Relaxed structures from a DFT study of Al on Si's site at the Lomer edge dislocation in Si (Fd-3m)

They can include metastable forms and reference structures, such as a clean host or a free molecule. Learned potentials proposed many of the starting structures, and made any amorphous part.

The defect in the dipole's cell (AlSi559, charge -1), relaxed in r2SCAN:
560
Lattice="19.118 -19.3038 -1.9265 19.1181 19.3038 1.9234 0 0 15.3992" pbc="T T T"
Si 19.196 -17.25 -0.002
Si 21.214 -15.868 -0.002
Si 17.386 -15.844 -0.002
Si 15.893 -11.682 -0.002
Si 19.627 -11.743 -0.002
Si 23.469 -11.733 -0.002
Si 12.128 -11.554 -0.003
Si 25.449 -10.367 -0.003
Si 10.195 -10.29 -0.001
Si 14.051 -10.292 -0.002
Si 17.782 -10.321 -0.002
Si 21.549 -10.349 -0.002
Si 8.274 -6.471 -0.001
Si 12.117 -6.471 -0.002
Si 15.828 -6.308 -0.002
Si 19.533 -6.194 -0.002
Si 23.394 -6.181 0.01
Si 27.354 -6.022 -0.008
Si 31.282 -6.047 0.009
Si 10.195 -5.237 -0.001
Si 6.492 -5.022 -0.001
Si 13.899 -5.022 -0.001
Si 17.58 -4.815 -0.002
Si 21.397 -4.808 -0.004
Si 25.269 -4.748 -0.012
Si 33.342 -4.743 -0.002
Si 29.342 -4.577 -0.014
Si 9.004 -1.244 -0.001
Si 11.386 -1.244 -0.001
Si 5.412 -0.765 0
Si 14.977 -0.764 -0.001
Si 1.54 -0.708 0
Si 18.85 -0.708 -0.002
Si 22.726 -0.668 -0.007
Si 35.901 -0.666 -0.003
Si 26.628 -0.518 0.027
Si 31.956 -0.546 -0.008
Si 18.846 -18.594 1.923
Si 17.577 -14.488 1.923
Si 21.394 -14.497 1.923
Si 19.529 -13.11 1.923
Si 23.395 -13.136 1.922
Si 15.824 -12.994 1.923
Si 10.196 -9.009 1.923
Si 14.053 -9.006 1.922
Si 17.784 -8.985 1.924
Si 21.547 -8.964 1.928
Si 25.451 -8.932 1.922
Si 29.312 -8.925 1.923
Si 8.263 -7.746 1.924
Si 12.128 -7.745 1.924
Si 15.896 -7.62 1.923
Si 19.628 -7.563 1.923
Si 23.462 -7.58 1.928
Si 27.377 -7.475 1.915
Si 10.195 -3.991 1.924
Si 6.584 -3.721 1.924
Si 13.807 -3.72 1.924
Si 17.392 -3.458 1.923
Si 21.219 -3.435 1.921
Si 25.167 -3.34 1.913
Si 33.46 -3.34 1.921
Si 29.304 -3.107 1.911
Si 8.506 -2.477 1.924
Si 11.884 -2.478 1.924
Si 4.987 -2.098 1.925
Si 15.404 -2.097 1.923
Si 19.201 -2.052 1.922
Si 23.059 -2.019 1.919
Si 35.566 -2.02 1.922
Si 27.045 -1.868 1.929
Si 31.561 -1.894 1.919
Si 7.939 1.896 1.924
Si 12.45 1.895 1.924
Si 3.938 2.022 1.925
Si 16.452 2.022 1.923
Si 20.31 2.055 1.922
Si 24.092 2.11 1.928
Si 34.518 2.099 1.921
Si 27.63 2.507 1.929
Si 30.996 2.476 1.919
Si 10.194 3.111 1.924
Si 6.044 3.343 1.924
Si 14.345 3.342 1.924
Si 18.293 3.437 1.924
Si 22.114 3.47 1.929
Si 25.696 3.729 1.926
Si 32.918 3.72 1.922
Si 29.322 4.01 1.931
Si 8.258 7.485 1.924
Si 12.131 7.484 1.924
Si 16.038 7.569 1.924
Si 19.879 7.564 1.923
Si 23.613 7.625 1.922
Si 27.381 7.749 1.923
Si 10.195 8.929 1.924
Si 14.06 8.933 1.924
Si 17.956 8.957 1.924
Si 21.724 8.986 1.923
Si 25.457 9.011 1.923
Si 23.682 12.995 1.923
Si 16.114 13.136 1.926
Si 19.978 13.11 1.924
Si 18.115 14.498 1.923
Si 21.93 14.488 1.923
Si 19.196 -17.25 3.848
Si 21.213 -15.868 3.848
Si 17.385 -15.845 3.847
Si 15.894 -11.681 3.849
Si 23.47 -11.734 3.848
Si 12.134 -11.545 3.849
Si 25.45 -10.368 3.847
Si 10.196 -10.288 3.849
Si 14.056 -10.286 3.849
Si 17.783 -10.321 3.849
Si 8.274 -6.471 3.849
Si 12.117 -6.47 3.849
Si 15.829 -6.308 3.849
Si 19.533 -6.195 3.848
Si 23.399 -6.167 3.847
Si 27.35 -6.031 3.844
Si 31.272 -6.035 3.846
Si 10.195 -5.237 3.849
Si 6.491 -5.022 3.849
Si 13.9 -5.022 3.849
Si 17.581 -4.815 3.848
Si 21.397 -4.806 3.847
Si 25.287 -4.733 3.841
Si 33.335 -4.739 3.847
Si 29.311 -4.565 3.841
Si 9.004 -1.244 3.849
Si 11.386 -1.244 3.849
Si 5.41 -0.765 3.849
Si 14.979 -0.764 3.848
Si 1.538 -0.709 3.85
Si 18.852 -0.709 3.848
Si 22.725 -0.667 3.846
Si 35.899 -0.666 3.846
Si 31.955 -0.544 3.844
Si 7.546 0.545 3.849
Si 12.844 0.545 3.849
Si 3.603 0.668 3.849
Si 16.787 0.668 3.848
Si 20.661 0.712 3.847
Si 24.529 0.771 3.848
Si 34.09 0.766 3.846
Si 30.497 1.247 3.847
Si 28.114 1.253 3.845
Si 10.194 4.573 3.849
Si 6.17 4.741 3.849
Si 14.219 4.74 3.849
Si 18.113 4.807 3.849
Si 25.607 5.03 3.849
Si 33.015 5.023 3.846
Si 8.232 6.037 3.849
Si 12.157 6.035 3.849
Si 16.111 6.166 3.849
Si 23.679 6.316 3.849
Si 27.392 6.477 3.849
Si 17.956 10.348 3.849
Si 21.724 10.322 3.848
Si 25.457 10.296 3.847
Si 16.039 11.733 3.85
Si 19.879 11.743 3.849
Si 23.614 11.683 3.848
Si 22.117 15.845 3.848
Si 18.29 15.869 3.848
Si 20.308 17.251 3.848
Si 19.625 -11.745 3.85
Si 21.547 -10.352 3.851
Si 26.664 -0.546 3.856
Si 21.924 4.824 3.851
Si 29.32 5.252 3.854
Si 19.974 6.2 3.85
Si 31.24 6.483 3.85
Si 14.061 10.363 3.853
Si 12.14 11.812 3.853
Si 18.846 -18.594 5.773
Si 17.575 -14.49 5.773
Si 21.394 -14.498 5.773
Si 19.526 -13.113 5.773
Si 23.395 -13.137 5.772
Si 15.824 -12.995 5.774
Si 10.196 -9.009 5.775
Si 14.053 -9.006 5.775
Si 17.784 -8.984 5.774
Si 21.552 -8.957 5.772
Si 25.45 -8.932 5.772
Si 29.311 -8.924 5.772
Si 8.263 -7.745 5.774
Si 12.128 -7.745 5.774
Si 15.897 -7.62 5.774
Si 19.628 -7.563 5.773
Si 23.469 -7.568 5.772
Si 27.375 -7.478 5.772
Si 10.195 -3.991 5.774
Si 6.584 -3.721 5.774
Si 13.807 -3.72 5.774
Si 17.392 -3.458 5.773
Si 21.22 -3.436 5.773
Si 25.167 -3.34 5.772
Si 33.458 -3.341 5.772
Si 29.31 -3.11 5.772
Si 8.506 -2.477 5.774
Si 11.884 -2.478 5.774
Si 4.986 -2.098 5.774
Si 15.404 -2.097 5.773
Si 19.202 -2.052 5.773
Si 23.059 -2.018 5.773
Si 35.565 -2.02 5.772
Si 27.058 -1.886 5.772
Si 31.563 -1.892 5.772
Si 7.939 1.895 5.774
Si 12.45 1.895 5.774
Si 3.937 2.021 5.774
Si 16.453 2.021 5.773
Si 20.311 2.054 5.773
Si 24.104 2.101 5.773
Si 34.516 2.098 5.771
Si 27.624 2.485 5.772
Si 30.998 2.478 5.773
Si 10.194 3.11 5.774
Si 6.043 3.343 5.774
Si 14.346 3.342 5.774
Si 18.294 3.436 5.773
Si 22.118 3.464 5.773
Si 25.7 3.727 5.773
Si 32.92 3.722 5.772
Si 29.314 3.998 5.772
Si 8.258 7.484 5.774
Si 12.131 7.483 5.774
Si 16.039 7.567 5.776
Si 19.877 7.567 5.774
Si 23.612 7.629 5.773
Si 27.382 7.752 5.773
Si 10.194 8.928 5.774
Si 14.061 8.931 5.776
Si 17.954 8.958 5.774
Si 21.722 8.988 5.773
Si 25.457 9.014 5.773
Si 23.681 12.995 5.773
Si 16.109 13.138 5.774
Si 19.975 13.11 5.773
Si 18.111 14.498 5.773
Si 21.928 14.488 5.773
Si 19.196 -17.25 7.698
Si 21.214 -15.868 7.698
Si 17.385 -15.845 7.698
Si 15.892 -11.682 7.699
Si 19.625 -11.745 7.696
Si 23.469 -11.734 7.697
Si 12.127 -11.555 7.699
Si 21.547 -10.352 7.694
Si 25.449 -10.368 7.698
Si 10.195 -10.291 7.699
Si 14.051 -10.292 7.699
Si 17.782 -10.321 7.698
Si 8.274 -6.471 7.7
Si 12.117 -6.47 7.699
Si 15.829 -6.308 7.699
Si 19.533 -6.195 7.698
Si 23.399 -6.168 7.698
Si 27.35 -6.031 7.699
Si 31.272 -6.035 7.698
Si 10.195 -5.237 7.699
Si 6.491 -5.022 7.699
Si 13.9 -5.022 7.699
Si 17.581 -4.814 7.698
Si 21.397 -4.806 7.699
Si 25.287 -4.734 7.702
Si 33.335 -4.739 7.698
Si 29.311 -4.566 7.703
Si 9.004 -1.244 7.699
Si 11.386 -1.244 7.699
Si 5.41 -0.765 7.699
Si 14.979 -0.764 7.698
Si 1.538 -0.709 7.699
Si 18.853 -0.709 7.699
Si 22.725 -0.667 7.7
Si 35.899 -0.666 7.697
Si 26.664 -0.546 7.688
Si 31.955 -0.543 7.699
Si 7.546 0.545 7.699
Si 12.844 0.545 7.699
Si 3.603 0.668 7.699
Si 16.787 0.668 7.698
Si 20.662 0.712 7.698
Si 24.53 0.771 7.698
Si 34.09 0.766 7.697
Si 30.497 1.248 7.699
Si 28.114 1.253 7.698
Si 10.194 4.572 7.699
Si 6.17 4.74 7.699
Si 14.219 4.739 7.699
Si 18.114 4.806 7.698
Si 21.925 4.824 7.695
Si 25.607 5.03 7.696
Si 33.014 5.023 7.698
Si 29.319 5.251 7.692
Si 8.232 6.035 7.699
Si 12.156 6.035 7.699
Si 16.113 6.164 7.699
Si 19.974 6.199 7.696
Si 23.679 6.315 7.696
Si 27.392 6.476 7.696
Si 31.239 6.482 7.693
Si 17.954 10.349 7.699
Si 21.723 10.323 7.698
Si 25.457 10.296 7.698
Si 14.057 10.369 7.699
Si 16.037 11.735 7.699
Si 19.878 11.743 7.699
Si 23.613 11.683 7.698
Si 12.131 11.823 7.699
Si 22.116 15.845 7.698
Si 18.289 15.869 7.698
Si 20.307 17.251 7.698
Si 18.847 -18.594 9.623
Si 17.576 -14.489 9.623
Si 21.393 -14.497 9.622
Si 19.528 -13.11 9.623
Si 23.395 -13.136 9.622
Si 15.822 -12.996 9.624
Si 10.195 -9.011 9.624
Si 14.052 -9.008 9.623
Si 17.783 -8.985 9.623
Si 21.547 -8.964 9.617
Si 25.451 -8.932 9.622
Si 29.312 -8.925 9.622
Si 8.263 -7.747 9.624
Si 12.127 -7.746 9.623
Si 15.895 -7.622 9.623
Si 19.627 -7.563 9.622
Si 23.462 -7.58 9.617
Si 27.377 -7.475 9.628
Si 10.195 -3.991 9.624
Si 6.584 -3.721 9.624
Si 13.807 -3.72 9.624
Si 17.392 -3.458 9.623
Si 21.219 -3.435 9.624
Si 25.167 -3.34 9.63
Si 33.46 -3.34 9.623
Si 29.305 -3.107 9.632
Si 8.506 -2.477 9.623
Si 11.884 -2.478 9.624
Si 4.987 -2.098 9.624
Si 15.403 -2.097 9.623
Si 19.201 -2.052 9.624
Si 23.059 -2.019 9.626
Si 35.566 -2.02 9.622
Si 27.045 -1.868 9.615
Si 31.562 -1.894 9.624
Si 7.939 1.896 9.624
Si 12.45 1.895 9.623
Si 3.937 2.022 9.624
Si 16.452 2.022 9.623
Si 20.311 2.055 9.624
Si 24.092 2.111 9.618
Si 34.517 2.098 9.623
Si 27.63 2.506 9.616
Si 30.995 2.476 9.627
Si 10.194 3.11 9.624
Si 6.044 3.343 9.624
Si 14.345 3.342 9.624
Si 18.294 3.436 9.624
Si 22.113 3.47 9.618
Si 25.696 3.729 9.619
Si 32.918 3.719 9.622
Si 29.321 4.009 9.614
Si 8.258 7.484 9.623
Si 12.131 7.483 9.623
Si 16.039 7.567 9.622
Si 19.879 7.564 9.623
Si 23.613 7.625 9.623
Si 27.381 7.749 9.623
Si 10.194 8.928 9.624
Si 14.061 8.93 9.621
Si 17.956 8.956 9.623
Si 21.724 8.986 9.622
Si 25.457 9.011 9.622
Si 23.681 12.995 9.623
Si 16.109 13.138 9.624
Si 19.975 13.11 9.623
Si 18.111 14.498 9.624
Si 21.928 14.488 9.623
Si 19.196 -17.25 11.548
Si 21.213 -15.868 11.547
Si 17.384 -15.846 11.548
Si 15.893 -11.682 11.548
Si 19.627 -11.743 11.547
Si 23.469 -11.733 11.547
Si 12.128 -11.554 11.548
Si 25.449 -10.367 11.547
Si 10.194 -10.291 11.548
Si 14.051 -10.292 11.548
Si 17.782 -10.321 11.548
Si 21.549 -10.349 11.547
Si 8.274 -6.471 11.549
Si 12.116 -6.471 11.548
Si 15.828 -6.309 11.548
Si 19.533 -6.194 11.547
Si 23.395 -6.18 11.535
Si 31.282 -6.047 11.536
Si 10.195 -5.237 11.549
Si 6.492 -5.022 11.549
Si 13.899 -5.022 11.548
Si 17.579 -4.815 11.548
Si 21.397 -4.808 11.549
Si 33.342 -4.743 11.547
Si 9.004 -1.244 11.548
Si 11.386 -1.244 11.549
Si 5.411 -0.765 11.549
Si 14.977 -0.764 11.548
Si 1.54 -0.709 11.549
Si 18.85 -0.708 11.548
Si 35.901 -0.666 11.546
Si 26.627 -0.519 11.518
Si 7.546 0.545 11.549
Si 12.843 0.545 11.548
Si 3.604 0.668 11.549
Si 16.786 0.668 11.548
Si 20.662 0.708 11.548
Si 24.526 0.779 11.53
Si 34.089 0.764 11.546
Si 30.482 1.237 11.548
Si 28.097 1.254 11.525
Si 10.194 4.573 11.548
Si 6.17 4.741 11.548
Si 14.219 4.74 11.549
Si 18.113 4.807 11.548
Si 21.927 4.818 11.549
Si 25.607 5.024 11.549
Si 33.012 5.02 11.548
Si 29.312 5.24 11.549
Si 8.232 6.037 11.549
Si 12.157 6.035 11.548
Si 16.112 6.166 11.548
Si 19.977 6.197 11.548
Si 23.68 6.312 11.548
Si 27.39 6.473 11.547
Si 31.232 6.474 11.548
Si 17.957 10.347 11.548
Si 21.724 10.321 11.547
Si 25.457 10.295 11.548
Si 14.062 10.363 11.544
Si 16.039 11.733 11.547
Si 19.88 11.742 11.548
Si 23.614 11.682 11.547
Si 12.14 11.812 11.544
Si 22.117 15.845 11.548
Si 18.29 15.869 11.548
Si 20.308 17.251 11.548
Si 27.354 -6.022 11.552
Si 25.27 -4.748 11.556
Si 29.342 -4.577 11.557
Si 22.726 -0.667 11.553
Si 31.956 -0.546 11.552
Si 18.847 -18.594 13.473
Si 17.576 -14.489 13.472
Si 21.393 -14.497 13.472
Si 19.528 -13.11 13.472
Si 23.395 -13.136 13.472
Si 15.822 -12.996 13.473
Si 10.195 -9.011 13.473
Si 14.052 -9.008 13.473
Si 17.784 -8.984 13.473
Si 21.552 -8.957 13.472
Si 25.451 -8.931 13.472
Si 29.313 -8.924 13.472
Si 8.263 -7.746 13.474
Si 12.127 -7.746 13.473
Si 15.895 -7.621 13.473
Si 19.628 -7.562 13.472
Si 23.468 -7.569 13.472
Si 27.377 -7.477 13.472
Si 10.194 -3.992 13.473
Si 6.585 -3.721 13.474
Si 13.804 -3.721 13.473
Si 17.384 -3.458 13.472
Si 21.207 -3.431 13.472
Si 25.135 -3.363 13.472
Si 33.493 -3.344 13.472
Si 29.395 -3.121 13.471
Si 8.507 -2.477 13.473
Si 11.882 -2.478 13.473
Si 4.99 -2.098 13.474
Si 15.399 -2.097 13.473
Si 19.192 -2.054 13.473
Si 23.055 -2.036 13.472
Si 35.584 -2.023 13.471
Al 27.109 -1.908 13.473
Si 31.603 -1.918 13.472
Si 7.939 1.896 13.474
Si 12.45 1.896 13.473
Si 3.937 2.022 13.474
Si 16.452 2.022 13.473
Si 20.311 2.054 13.473
Si 24.104 2.095 13.472
Si 34.515 2.097 13.471
Si 27.62 2.47 13.471
Si 30.989 2.471 13.472
Si 10.194 3.111 13.474
Si 6.043 3.343 13.474
Si 14.345 3.342 13.474
Si 18.294 3.436 13.473
Si 22.121 3.46 13.473
Si 25.701 3.72 13.473
Si 32.912 3.715 13.472
Si 29.304 3.99 13.472
Si 8.258 7.485 13.473
Si 12.131 7.484 13.473
Si 16.038 7.569 13.473
Si 19.879 7.564 13.473
Si 23.613 7.625 13.472
Si 27.381 7.747 13.472
Si 10.195 8.929 13.474
Si 14.06 8.933 13.473
Si 17.956 8.957 13.473
Si 21.724 8.986 13.472
Si 25.457 9.01 13.472
Si 23.682 12.995 13.472
Si 16.114 13.136 13.472
Si 19.978 13.109 13.473
Si 18.115 14.498 13.473
Si 21.93 14.488 13.473
Si 7.546 0.545 15.399
Si 12.843 0.545 15.398
Si 3.604 0.668 15.399
Si 16.786 0.668 15.398
Si 20.662 0.709 15.397
Si 24.525 0.778 15.415
Si 34.089 0.764 15.397
Si 30.482 1.238 15.397
Si 28.098 1.256 15.418
Si 10.194 4.573 15.398
Si 6.17 4.742 15.398
Si 14.219 4.74 15.398
Si 18.113 4.807 15.398
Si 21.927 4.818 15.397
Si 25.607 5.024 15.396
Si 33.012 5.02 15.395
Si 29.312 5.24 15.395
Si 8.232 6.037 15.398
Si 12.157 6.036 15.398
Si 16.112 6.166 15.398
Si 19.977 6.197 15.398
Si 23.68 6.312 15.397
Si 27.391 6.473 15.398
Si 31.232 6.474 15.395
Si 17.956 10.348 15.398
Si 21.724 10.321 15.397
Si 25.458 10.295 15.397
Si 14.059 10.368 15.398
Si 16.039 11.734 15.398
Si 19.88 11.742 15.398
Si 23.614 11.682 15.397
Si 12.135 11.82 15.398
Si 22.123 15.845 15.398
Si 18.303 15.869 15.398
Si 20.316 17.251 15.398
